Relaxed structures from a DFT study of these cases:
- HfCl4 adsorbed on a full inhibitor layer of acetic acid (bound by AcOH + OH* → C2H3O2* + H2O; 3.8 per nm²) on a disordered RuO2 layer on Ru(0001), with 3.8 OH per nm² (a model of ruthenium's native oxide)
- the reaction [C2H3O2]* + HfCl4 → Cl* + [C2H3O2]HfCl3* at a full inhibitor layer of acetic acid (bound by AcOH + OH* → C2H3O2* + H2O; 3.8 per nm²) on a disordered RuO2 layer on Ru(0001), with 3.8 OH per nm² (a model of ruthenium's native oxide)
- HfCl4 adsorbed on a full inhibitor layer of acetic acid (bound by AcOH + OH* → C2H3O2* + H2O; 3.8 per nm²), less one molecule per cell, on a disordered RuO2 layer on Ru(0001), with 3.8 OH per nm² (a model of ruthenium's native oxide)
- the reaction HfCl4 → HfCl3* + Cl* at a full inhibitor layer of acetic acid (bound by AcOH + OH* → C2H3O2* + H2O; 3.8 per nm²), less one molecule per cell, on a disordered RuO2 layer on Ru(0001), with 3.8 OH per nm² (a model of ruthenium's native oxide)
- the reaction [C2H3O2]* + HfCl4 → Cl* + [C2H3O2]HfCl3* at a full inhibitor layer of acetic acid (bound by AcOH + OH* → C2H3O2* + H2O; 3.8 per nm²), less one molecule per cell, on a disordered RuO2 layer on Ru(0001), with 3.8 OH per nm² (a model of ruthenium's native oxide)
- the reaction O-H* + HfCl4 → O-HfCl3* + HCl at a full inhibitor layer of acetic acid (bound by AcOH + OH* → C2H3O2* + H2O; 3.8 per nm²), less one molecule per cell, on a disordered RuO2 layer on Ru(0001), with 3.8 OH per nm² (a model of ruthenium's native oxide)

They can include metastable forms and reference structures, such as a clean host or a free molecule. Learned potentials proposed many of the starting structures, and made any amorphous part.

A slab (C10Cl4H16HfO40Ru91, net moment 1 μB), relaxed in r2SCAN+rVV10 with the first 25 atoms held:
162
Lattice="13.485 0 0 -6.7425 11.6784 0 0 0 25" pbc="T T F"
Ru 1.348 0.779 6
Ru 4.045 0.779 6
Ru 6.742 0.779 6
Ru 9.439 0.779 6
Ru 12.136 0.779 6
Ru 0 3.114 6
Ru 2.697 3.114 6
Ru 5.394 3.114 6
Ru 8.091 3.114 6
Ru 10.788 3.114 6
Ru -1.349 5.45 6
Ru 1.348 5.45 6
Ru 4.045 5.45 6
Ru 6.742 5.45 6
Ru 9.439 5.45 6
Ru -2.697 7.786 6
Ru 0 7.786 6
Ru 2.697 7.786 6
Ru 5.394 7.786 6
Ru 8.091 7.786 6
Ru -4.046 10.121 6
Ru -1.349 10.121 6
Ru 1.348 10.121 6
Ru 4.045 10.121 6
Ru 6.742 10.121 6
Ru 5.385 1.563 8.037
Ru 1.353 3.889 8.02
Ru 6.751 3.854 8.036
Ru 9.422 3.862 8.023
Ru -2.672 6.24 8.014
Ru -0.018 6.242 8.018
Ru 2.726 6.244 8.042
Ru 5.387 6.238 8.035
Ru 8.093 6.266 8.011
Ru -4.046 8.543 8.03
Ru 6.741 8.548 8.026
Ru 1.357 8.58 8.042
Ru -5.377 10.915 8.031
Ru -2.699 10.9 8.044
Ru 0.006 1.537 8.061
Ru 8.098 1.546 8.094
Ru 10.769 1.539 8.084
Ru 2.686 1.553 8.087
Ru -1.362 3.897 8.053
Ru 4.057 3.891 8.062
Ru -1.346 8.579 8.068
Ru 4.075 8.587 8.085
Ru -0.016 10.88 8.087
Ru 2.702 10.889 8.09
Ru 5.378 10.917 8.05
Ru 6.786 5.423 9.991
Ru 1.345 5.516 10.004
Ru 9.453 5.45 9.98
Ru 6.788 10.224 10.023
Ru 6.681 0.745 10.138
Ru 5.452 3.07 10.147
Ru 10.75 3.097 10.077
Ru -0.024 3.192 10.056
Ru 4.088 5.457 10.122
Ru -2.698 7.771 10.11
Ru 0.004 7.79 10.108
Ru 2.771 7.773 10.128
Ru -4.046 10.113 10.062
Ru 1.298 0.812 10.218
Ru 4.059 0.867 10.183
Ru 12.149 0.853 10.191
Ru 8.086 3.008 10.202
Ru 2.645 3.153 10.15
Ru -1.307 5.459 10.157
Ru 5.422 7.695 10.194
Ru 8.171 7.815 10.16
Ru 1.24 10.021 10.196
Ru -1.379 10.097 10.214
Ru 9.415 0.846 10.25
Ru 4.219 10.054 10.262
O 2.617 10.737 11.403
O -0.603 4.268 11.722
O 6.916 5.204 11.883
O 9.574 5.229 11.86
O 8.884 2.005 11.996
O 1.214 5.98 11.984
O -2.482 10.062 12.036
O 6.568 0.623 12.108
O 4.078 1.261 12.131
O 2.223 3.366 12.053
O 2.98 7.798 12.101
O 5.038 10.001 12.134
O 1.248 1.046 12.205
O 11.939 1.148 12.183
O 5.572 7.441 12.218
O 8.452 7.704 12.244
Ru -3.95 11.504 12.236
O 4.049 5.244 12.256
Ru 6.757 8.944 12.279
Ru 6.487 11.403 12.258
Ru 4.09 3.19 12.428
Ru -0.204 7.357 12.575
Ru 6.979 2.483 12.673
Ru -2.144 5.519 12.705
Ru -2.959 8.098 12.731
Ru 1.8 9.301 12.748
O -5.415 10.316 12.684
Ru -0.673 10.49 12.811
O 11.008 3.55 13.057
Ru 0.83 4.402 13.095
Ru 8.231 5.851 13.138
Ru 5.743 5.817 13.262
Ru 2.662 6.297 13.27
O 5.646 3.658 13.434
O 8.171 3.926 13.554
O -1.231 8.661 13.612
O 0.137 2.839 13.837
O -0.518 5.743 13.779
O -3.4 6.496 13.813
Ru 11.933 2.08 13.933
Ru 9.533 2.599 13.91
O 1.206 7.771 13.888
O 0.758 10.325 14.022
O -3.736 11.446 14.282
O 6.226 11.538 14.331
O 6.441 9.301 14.425
O 7.74 1.701 14.515
O 3.404 2.875 14.5
O 7.095 6.443 14.497
O 4.262 6.526 14.483
O 10.437 1.099 14.592
Cl 3.342 9.516 14.564
O -1.513 11.207 14.569
O 2.134 4.722 14.68
H 4.36 7.471 14.717
C 6.222 10.413 14.963
C -2.69 11.421 14.987
C 2.933 3.796 15.171
Hf 0.107 8.813 15.519
O 9.874 3.69 15.596
C 7.12 1.911 15.703
O 5.929 2.084 15.758
O -1.501 2.975 15.801
C 11.013 3.699 16.16
Cl -2.049 8.346 16.397
C 5.968 10.486 16.433
C -2.879 11.671 16.45
H 3.533 1.026 16.561
C 3.216 3.939 16.624
H 5.01 10.985 16.593
H 8.932 1.357 16.743
Cl 1.115 7.055 16.728
H 3.474 4.982 16.814
H -3.66 11.007 16.819
C 8.009 1.908 16.911
H 4.023 3.273 16.918
H -1.639 5.459 16.949
H 5.957 9.492 16.871
H 6.746 11.098 16.893
H -1.953 11.517 16.995
H 8.246 2.947 17.144
Cl 0.682 10.42 17.121
H 2.302 3.735 17.186
C -2.267 4.635 17.302
H 7.454 1.48 17.74
H 10.272 5.036 17.653
H -1.729 4.129 18.103

A slab (C10Cl3H15HfO40Ru91, net moment 2.8 μB), relaxed in r2SCAN+rVV10 with the first 25 atoms held:
160
Lattice="13.485 0 0 -6.7425 11.6784 0 0 0 25" pbc="T T F"
Ru 1.348 0.779 6
Ru 4.045 0.779 6
Ru 6.742 0.779 6
Ru 9.439 0.779 6
Ru 12.136 0.779 6
Ru 0 3.114 6
Ru 2.697 3.114 6
Ru 5.394 3.114 6
Ru 8.091 3.114 6
Ru 10.788 3.114 6
Ru -1.349 5.45 6
Ru 1.348 5.45 6
Ru 4.045 5.45 6
Ru 6.742 5.45 6
Ru 9.439 5.45 6
Ru -2.697 7.786 6
Ru 0 7.786 6
Ru 2.697 7.786 6
Ru 5.394 7.786 6
Ru 8.091 7.786 6
Ru -4.046 10.121 6
Ru -1.349 10.121 6
Ru 1.348 10.121 6
Ru 4.045 10.121 6
Ru 6.742 10.121 6
Ru 5.383 1.561 8.042
Ru -1.355 3.898 8.048
Ru 1.353 3.893 8.033
Ru 6.743 3.851 8.026
Ru 9.417 3.87 8.028
Ru -2.668 6.237 8.021
Ru -0.018 6.242 8.038
Ru 2.716 6.236 8.038
Ru 5.386 6.233 8.022
Ru 8.1 6.263 8.014
Ru -4.041 8.546 8.029
Ru 1.347 8.572 8.042
Ru 6.742 8.552 8.018
Ru -5.375 10.916 8.033
Ru -2.693 10.903 8.049
Ru 5.385 10.922 8.048
Ru 0.01 1.547 8.061
Ru 10.785 1.54 8.063
Ru 2.694 1.563 8.097
Ru 8.099 1.555 8.092
Ru 4.053 3.886 8.063
Ru -1.342 8.582 8.076
Ru 4.076 8.589 8.071
Ru -0.019 10.878 8.075
Ru 2.694 10.878 8.087
Ru 6.788 5.417 9.982
Ru 1.343 5.519 10.034
Ru 9.452 5.463 10
Ru 6.79 10.247 10.032
Ru 6.693 0.75 10.124
Ru 10.707 3.064 10.075
Ru -0.039 3.188 10.064
Ru 4.087 5.448 10.104
Ru -2.697 7.775 10.111
Ru -0.003 7.783 10.138
Ru 2.772 7.773 10.1
Ru -4.048 10.116 10.066
Ru 1.322 0.811 10.186
Ru 9.455 0.85 10.193
Ru 4.06 0.871 10.197
Ru 12.188 0.86 10.195
Ru 5.471 3.059 10.154
Ru 2.636 3.156 10.181
Ru -1.315 5.447 10.181
Ru 5.41 7.688 10.157
Ru 8.175 7.808 10.151
Ru 1.235 10.023 10.169
Ru -1.362 10.105 10.25
Ru 4.217 10.059 10.245
Ru 8.082 3.008 10.26
O 2.606 10.751 11.371
O 9.475 2.341 11.689
O -0.668 4.196 11.774
O 6.929 5.207 11.88
O 9.535 5.162 11.891
O 1.239 5.954 12.028
O -2.427 10.122 12.045
O 6.668 0.697 12.091
O 4.054 1.226 12.137
O 2.196 3.337 12.092
O 5.55 7.444 12.129
O 3.004 7.83 12.082
O 1.227 0.987 12.194
O 12.004 1.221 12.162
O 4.062 5.229 12.2
O 8.423 7.718 12.21
Ru 6.743 8.936 12.213
O 4.989 9.974 12.155
Ru 6.427 11.382 12.298
Ru -3.98 11.467 12.265
Ru 4.085 3.199 12.453
Ru 6.821 2.576 12.739
Ru -2.157 5.473 12.697
Ru -0.18 7.389 12.685
Ru -2.918 8.145 12.665
Ru 1.79 9.273 12.653
O -5.499 10.283 12.774
Ru -0.573 10.524 12.828
Ru 0.783 4.361 13.125
Ru 8.238 5.885 13.125
Ru 5.7 5.853 13.214
Ru 2.73 6.349 13.267
O 5.614 3.819 13.498
O 8.119 3.921 13.63
O -1.279 8.677 13.557
O 11.003 3.778 13.681
O -3.401 6.562 13.74
Ru 9.485 2.554 13.826
O -0.524 5.743 13.767
O 1.362 7.746 13.84
O 0.969 10.422 13.835
Ru 11.885 2.046 14.01
O 0.1 2.85 13.981
O 10.346 0.922 14.224
O 7.699 1.543 14.282
O -3.679 11.321 14.291
O 12.864 0.019 14.372
O 4.343 6.698 14.372
O 3.439 2.888 14.49
O 6.992 6.715 14.465
O -1.433 11.405 14.477
O 2.195 4.768 14.67
O 5.919 9.528 14.829
C -2.605 11.428 14.95
C 2.792 3.704 15.162
C 5.853 10.73 15.194
C 7.207 1.524 15.564
O 9.523 3.019 15.799
O 6.254 2.178 15.88
Hf 5.631 7.449 15.885
O 11.728 2.612 15.976
H 8.933 0.347 16.088
C 7.922 0.542 16.439
C 10.615 2.996 16.443
H 0.627 11.28 16.381
C -2.73 11.579 16.434
C 2.561 3.475 16.613
H 4.395 11.134 16.645
C 5.486 11.141 16.576
H 2.98 0.084 16.716
H 1.543 3.082 16.716
H 12.593 0.467 16.775
H 4.667 0.709 16.76
Cl 3.654 8.421 16.828
H -2.386 10.652 16.899
H 3.281 2.766 17.008
Cl 5.489 5.373 17.007
H 2.615 4.424 17.142
Cl 7.406 8.275 17.272
H 5.867 10.423 17.298
H 7.907 0.903 17.466
C 10.571 3.426 17.873
H 9.629 3.92 18.092
H -2.072 4.085 18.081
H 10.677 2.541 18.505

A slab (C10Cl4H16HfO40Ru91, net moment 0.3 μB), relaxed in r2SCAN+rVV10 with the first 25 atoms held:
162
Lattice="13.485 0 0 -6.7425 11.6784 0 0 0 25" pbc="T T F"
Ru 1.348 0.779 6
Ru 4.045 0.779 6
Ru 6.742 0.779 6
Ru 9.439 0.779 6
Ru 12.136 0.779 6
Ru 0 3.114 6
Ru 2.697 3.114 6
Ru 5.394 3.114 6
Ru 8.091 3.114 6
Ru 10.788 3.114 6
Ru -1.349 5.45 6
Ru 1.348 5.45 6
Ru 4.045 5.45 6
Ru 6.742 5.45 6
Ru 9.439 5.45 6
Ru -2.697 7.786 6
Ru 0 7.786 6
Ru 2.697 7.786 6
Ru 5.394 7.786 6
Ru 8.091 7.786 6
Ru -4.046 10.121 6
Ru -1.349 10.121 6
Ru 1.348 10.121 6
Ru 4.045 10.121 6
Ru 6.742 10.121 6
Ru 5.385 1.564 8.036
Ru -1.354 3.903 8.049
Ru 1.352 3.891 8.029
Ru 6.743 3.854 8.027
Ru 9.416 3.872 8.023
Ru -2.668 6.233 8.026
Ru -0.021 6.237 8.034
Ru 2.718 6.241 8.043
Ru 5.385 6.239 8.031
Ru 8.098 6.265 8.014
Ru -4.045 8.544 8.03
Ru 6.742 8.545 8.021
Ru 1.354 8.581 8.049
Ru -5.374 10.915 8.033
Ru -2.699 10.905 8.044
Ru 5.379 10.916 8.046
Ru 0.011 1.544 8.061
Ru 10.78 1.539 8.056
Ru 2.689 1.559 8.088
Ru 8.101 1.555 8.09
Ru 4.051 3.89 8.065
Ru -1.346 8.58 8.064
Ru 4.075 8.59 8.082
Ru -0.01 10.875 8.077
Ru 2.692 10.875 8.08
Ru 6.786 5.42 9.985
Ru 1.339 5.513 10.026
Ru 9.46 5.456 10.001
Ru 6.784 10.208 10.011
Ru 6.693 0.747 10.112
Ru 10.705 3.062 10.063
Ru -0.038 3.192 10.067
Ru 4.092 5.456 10.117
Ru -2.706 7.771 10.103
Ru -0.001 7.79 10.128
Ru 2.763 7.77 10.119
Ru -4.035 10.108 10.07
Ru 1.301 0.825 10.226
Ru 9.456 0.832 10.19
Ru 4.069 0.881 10.185
Ru 12.164 0.872 10.166
Ru 5.475 3.067 10.15
Ru 2.626 3.157 10.166
Ru -1.326 5.45 10.202
Ru 5.429 7.704 10.184
Ru 8.166 7.817 10.163
Ru 1.232 10.02 10.209
Ru -1.369 10.118 10.216
Ru 8.081 3.011 10.255
Ru 4.203 10.071 10.263
O 2.586 10.705 11.451
O 9.495 2.337 11.674
O -0.639 4.163 11.814
O 6.93 5.18 11.879
O 9.637 5.159 11.884
O 1.2 5.906 12.013
O -2.523 10.089 11.987
O 6.645 0.692 12.073
O 4.079 1.27 12.128
O 12.046 1.261 12.124
O 2.218 3.349 12.081
O 2.952 7.772 12.089
O 5.046 10.051 12.116
O 1.255 1.082 12.212
O 4.081 5.257 12.226
O 5.565 7.475 12.202
O 8.41 7.699 12.249
Ru 6.506 11.445 12.221
Ru -3.957 11.525 12.227
Ru 6.752 8.969 12.276
Ru 4.113 3.225 12.434
Ru -0.2 7.358 12.565
Ru -2.957 8.101 12.641
Ru 6.815 2.558 12.698
O -5.419 10.34 12.676
Ru -2.132 5.429 12.768
Ru 1.819 9.308 12.785
Ru -0.647 10.511 12.77
Ru 8.251 5.828 13.116
Ru 0.83 4.319 13.155
Ru 5.769 5.848 13.257
Ru 2.681 6.279 13.252
O -1.296 8.674 13.425
O 5.624 3.798 13.519
O 8.153 3.881 13.577
O 11.035 3.748 13.74
Ru 9.518 2.514 13.803
O -3.382 6.532 13.772
O -0.442 5.716 13.949
O 1.24 7.663 13.912
O 0.802 10.418 13.856
Ru 11.917 2 13.999
O 0.135 2.81 14.014
O 10.359 0.88 14.146
O 7.715 1.511 14.242
O -3.72 11.406 14.275
O 6.189 11.629 14.277
O 6.439 9.405 14.447
O -1.475 11.423 14.435
O 3.423 2.93 14.538
O 4.281 6.531 14.463
O 7.109 6.464 14.477
Cl 3.402 9.528 14.506
H 4.354 7.473 14.721
O 2.135 4.748 14.802
C -2.638 11.501 14.921
C 6.183 10.517 14.952
C 2.975 3.809 15.268
C 7.256 1.483 15.531
Hf 0.582 6.518 15.658
O 9.538 2.907 15.794
O 6.359 2.195 15.897
H 8.905 0.169 15.979
O 11.7 2.324 16.001
H 0.56 11.208 16.289
C 4.001 0.024 16.401
C 7.92 0.43 16.361
Cl -1.011 8.06 16.369
C 5.889 10.638 16.41
C 10.6 2.733 16.47
H 4.893 11.072 16.521
H 2.999 0.347 16.673
H 4.75 0.75 16.715
C 3.346 3.911 16.697
H 3.839 4.878 16.833
H 5.932 9.665 16.889
H -2.518 10.748 16.885
H 6.603 11.329 16.861
H 4.024 3.104 16.956
Cl -0.138 4.743 17.043
Cl 2.392 7.265 16.968
H 2.452 3.925 17.322
H 7.951 0.756 17.399
C 10.52 3.04 17.929
H 10.581 4.124 18.043
H 9.562 2.71 18.325
H 11.352 2.587 18.461

A slab (C10Cl4H16HfO40Ru91, net moment 1.9 μB), relaxed in r2SCAN+rVV10 with the first 25 atoms held:
162
Lattice="13.485 0 0 -6.7425 11.6784 0 0 0 25" pbc="T T F"
Ru 1.348 0.779 6
Ru 4.045 0.779 6
Ru 6.742 0.779 6
Ru 9.439 0.779 6
Ru 12.136 0.779 6
Ru 0 3.114 6
Ru 2.697 3.114 6
Ru 5.394 3.114 6
Ru 8.091 3.114 6
Ru 10.788 3.114 6
Ru -1.349 5.45 6
Ru 1.348 5.45 6
Ru 4.045 5.45 6
Ru 6.742 5.45 6
Ru 9.439 5.45 6
Ru -2.697 7.786 6
Ru 0 7.786 6
Ru 2.697 7.786 6
Ru 5.394 7.786 6
Ru 8.091 7.786 6
Ru -4.046 10.121 6
Ru -1.349 10.121 6
Ru 1.348 10.121 6
Ru 4.045 10.121 6
Ru 6.742 10.121 6
Ru 5.388 1.561 8.035
Ru 1.353 3.894 8.023
Ru 6.749 3.856 8.032
Ru 9.421 3.869 8.016
Ru -2.67 6.239 8.012
Ru -0.016 6.243 8.032
Ru 2.723 6.24 8.045
Ru 5.385 6.239 8.034
Ru 8.094 6.267 8.011
Ru -4.047 8.543 8.028
Ru 6.739 8.547 8.024
Ru -5.377 10.915 8.029
Ru -2.694 10.898 8.049
Ru 5.379 10.918 8.049
Ru 0.008 1.541 8.061
Ru 8.098 1.547 8.091
Ru 10.771 1.537 8.077
Ru 2.687 1.554 8.085
Ru -1.359 3.898 8.051
Ru 4.056 3.89 8.062
Ru -1.342 8.58 8.076
Ru 1.351 8.575 8.051
Ru 4.076 8.588 8.085
Ru -0.015 10.881 8.086
Ru 2.7 10.887 8.095
Ru 6.788 5.423 9.987
Ru 1.344 5.521 10.025
Ru 9.458 5.451 9.981
Ru 6.786 10.221 10.021
Ru 6.69 0.741 10.142
Ru 5.455 3.068 10.138
Ru 10.742 3.097 10.059
Ru -0.025 3.192 10.057
Ru 4.092 5.453 10.123
Ru -2.702 7.773 10.105
Ru -0.006 7.785 10.133
Ru 2.772 7.771 10.122
Ru -4.047 10.11 10.058
Ru 1.305 0.811 10.208
Ru 4.063 0.867 10.176
Ru 9.422 0.855 10.24
Ru 12.157 0.863 10.185
Ru 8.086 3.017 10.19
Ru 2.641 3.152 10.152
Ru -1.306 5.453 10.158
Ru 5.422 7.696 10.198
Ru 8.166 7.816 10.16
Ru 1.239 10.017 10.196
Ru -1.369 10.096 10.232
Ru 4.217 10.059 10.259
O 2.609 10.742 11.398
O -0.629 4.242 11.745
O 6.95 5.174 11.876
O 9.601 5.174 11.862
O 8.961 2.072 11.953
O 1.203 5.995 12.009
O -2.42 10.111 12.044
O 6.633 0.611 12.107
O 4.09 1.248 12.121
O 2.217 3.365 12.058
O 2.986 7.809 12.095
O 5.032 10.018 12.141
O 1.267 1.039 12.196
O 11.976 1.203 12.169
O 4.066 5.234 12.245
O 5.578 7.435 12.222
O 8.424 7.702 12.235
Ru 6.488 11.417 12.244
Ru -3.938 11.489 12.228
Ru 6.751 8.95 12.278
Ru 4.091 3.18 12.407
Ru 7.013 2.493 12.655
Ru -2.128 5.493 12.714
Ru -0.218 7.403 12.686
Ru -2.933 8.119 12.685
Ru 1.809 9.309 12.736
O -5.422 10.319 12.669
Ru -0.635 10.475 12.9
Ru 0.83 4.391 13.105
Ru 8.253 5.843 13.128
Ru 5.769 5.794 13.247
Ru 2.684 6.304 13.261
O 5.66 3.642 13.399
O 11.042 3.655 13.397
O 8.194 3.917 13.601
O -1.324 8.666 13.614
O -0.508 5.75 13.791
O -3.382 6.538 13.776
Ru 9.538 2.555 13.939
O 0.151 2.841 13.902
O 1.299 7.772 13.937
Ru 11.951 2.045 13.99
O 0.828 10.301 14.108
O -3.697 11.344 14.262
O 6.244 11.624 14.316
O 7.727 1.617 14.418
O 10.42 0.977 14.461
O 3.449 2.839 14.481
O 4.299 6.489 14.482
O 7.107 6.452 14.476
O 6.453 9.394 14.469
O -1.469 11.571 14.458
O 2.191 4.693 14.649
Cl 3.444 9.506 14.561
H 4.466 7.405 14.763
C -2.645 11.629 14.909
C 6.257 10.514 14.988
C 2.993 3.777 15.145
C 7.206 1.868 15.656
O 6.244 2.567 15.827
O 9.755 3.317 15.808
Hf 1.262 8.936 15.816
O -1.56 2.746 15.926
C 3.888 0.359 16.335
H 8.879 0.745 16.429
H 2.995 0.977 16.398
C 10.889 3.307 16.382
C 6.032 10.637 16.458
C 3.318 3.949 16.585
H 5.058 11.103 16.623
H 4.758 0.885 16.716
C 7.911 1.123 16.742
H 3.672 4.973 16.72
Cl 1.316 6.776 16.743
Cl -0.865 9.421 16.677
H 4.076 3.237 16.893
H 6.063 9.663 16.936
H -3.013 11.13 16.92
H 6.794 11.296 16.878
H 7.277 0.276 17.016
H 2.403 3.858 17.175
H -2 4.995 17.477
H 8.003 1.765 17.617
Cl 2.485 9.857 17.629
C 11.008 4.033 17.682
H 10.028 4.207 18.117
H -1.833 3.48 18.362

A slab (C10Cl4H16HfO40Ru91, net moment 1.1 μB), relaxed in r2SCAN+rVV10 with the first 25 atoms held:
162
Lattice="13.485 0 0 -6.7425 11.6784 0 0 0 25" pbc="T T F"
Ru 1.348 0.779 6
Ru 4.045 0.779 6
Ru 6.742 0.779 6
Ru 9.439 0.779 6
Ru 12.136 0.779 6
Ru 0 3.114 6
Ru 2.697 3.114 6
Ru 5.394 3.114 6
Ru 8.091 3.114 6
Ru 10.788 3.114 6
Ru -1.349 5.45 6
Ru 1.348 5.45 6
Ru 4.045 5.45 6
Ru 6.742 5.45 6
Ru 9.439 5.45 6
Ru -2.697 7.786 6
Ru 0 7.786 6
Ru 2.697 7.786 6
Ru 5.394 7.786 6
Ru 8.091 7.786 6
Ru -4.046 10.121 6
Ru -1.349 10.121 6
Ru 1.348 10.121 6
Ru 4.045 10.121 6
Ru 6.742 10.121 6
Ru 5.387 1.561 8.041
Ru 1.353 3.891 8.023
Ru 6.752 3.852 8.037
Ru 9.424 3.861 8.018
Ru -2.672 6.24 8.004
Ru -0.014 6.244 8.025
Ru 2.724 6.242 8.046
Ru 5.384 6.239 8.031
Ru 8.093 6.267 8.006
Ru -4.047 8.546 8.026
Ru 6.739 8.548 8.025
Ru 1.353 8.575 8.048
Ru -5.377 10.916 8.03
Ru -2.695 10.9 8.047
Ru 5.38 10.918 8.049
Ru 0.006 1.539 8.063
Ru 8.097 1.545 8.095
Ru 10.77 1.538 8.084
Ru 2.686 1.553 8.088
Ru -1.361 3.895 8.052
Ru 4.058 3.889 8.061
Ru -1.342 8.58 8.073
Ru 4.074 8.586 8.085
Ru -0.016 10.882 8.088
Ru 2.701 10.889 8.097
Ru 6.787 5.426 9.98
Ru 1.344 5.521 10.018
Ru 9.456 5.45 9.969
Ru 6.788 10.227 10.023
Ru 5.459 3.068 10.148
Ru 10.75 3.097 10.077
Ru -0.025 3.194 10.057
Ru -1.309 5.457 10.139
Ru 4.091 5.452 10.119
Ru -2.703 7.772 10.095
Ru -0.007 7.785 10.128
Ru 2.776 7.771 10.128
Ru -4.047 10.114 10.059
Ru 6.684 0.74 10.152
Ru 1.301 0.81 10.219
Ru 4.057 0.871 10.188
Ru 12.151 0.854 10.196
Ru 8.08 3.016 10.191
Ru 2.645 3.153 10.151
Ru 5.421 7.693 10.193
Ru 8.166 7.815 10.152
Ru 1.238 10.016 10.193
Ru -1.368 10.093 10.228
Ru 9.416 0.854 10.252
Ru 4.222 10.053 10.256
O 2.613 10.73 11.394
O -0.592 4.304 11.714
O 9.59 5.231 11.847
O 6.938 5.197 11.864
O 8.901 1.975 12.02
O 2.218 3.383 12.049
O 1.212 6.033 12.003
O -2.453 10.095 12.028
O 6.59 0.591 12.121
O 4.076 1.259 12.139
O 3.008 7.801 12.103
O 5.035 10.001 12.136
O 1.254 1.039 12.21
O 11.944 1.146 12.191
O 4.063 5.235 12.243
O 5.578 7.427 12.219
O 8.421 7.703 12.232
Ru -3.944 11.497 12.239
Ru 6.753 8.937 12.274
Ru 6.49 11.398 12.258
Ru 4.083 3.191 12.426
Ru 6.998 2.45 12.657
Ru -2.128 5.532 12.687
Ru -0.22 7.423 12.679
Ru -2.955 8.108 12.666
Ru 1.823 9.295 12.726
O -5.413 10.305 12.667
Ru -0.653 10.433 12.866
O 11.02 3.547 13.022
Ru 0.829 4.438 13.086
Ru 8.243 5.851 13.12
Ru 5.763 5.79 13.246
Ru 2.683 6.295 13.269
O 5.671 3.639 13.399
O 8.189 3.924 13.529
O -1.353 8.657 13.593
O 0.145 2.862 13.819
O -0.523 5.76 13.787
O -3.392 6.528 13.78
Ru 11.949 2.096 13.927
Ru 9.552 2.614 13.908
O 1.296 7.766 13.944
O 0.831 10.315 14.059
O -3.726 11.359 14.283
O 6.267 11.53 14.343
O 6.473 9.292 14.433
O 3.41 2.892 14.468
O 7.104 6.424 14.486
O 4.29 6.451 14.477
Cl 3.455 9.586 14.536
O -1.486 11.317 14.516
O 10.461 1.129 14.621
O 7.753 1.743 14.555
O 2.122 4.734 14.7
H 4.433 7.326 14.873
C 6.282 10.408 14.976
C -2.661 11.41 14.964
C 2.793 3.701 15.166
O 9.919 3.771 15.55
C 7.107 2.055 15.704
O 5.907 2.175 15.725
O -1.47 3.026 15.785
Hf 1.249 9.041 15.776
C 11.058 3.784 16.11
C -2.809 11.566 16.445
Cl -0.894 8.386 16.506
C 6.062 10.479 16.452
C 2.72 3.536 16.642
H 5.123 11.004 16.639
H 2.92 0.189 16.695
H -1.74 5.663 16.728
H 4.663 0.616 16.794
H 8.933 1.78 16.839
C 7.955 2.243 16.927
H 1.702 3.221 16.891
Cl 2.445 7.349 16.926
H 6.035 9.484 16.887
H -2.577 10.604 16.907
H 6.867 11.066 16.9
H 3.446 2.803 16.978
H 8.073 3.318 17.073
H 2.879 4.506 17.113
C -2.201 4.785 17.192
Cl 1.607 10.769 17.318
H 10.344 5.087 17.646
H 7.416 1.833 17.777
H -1.507 4.393 17.932
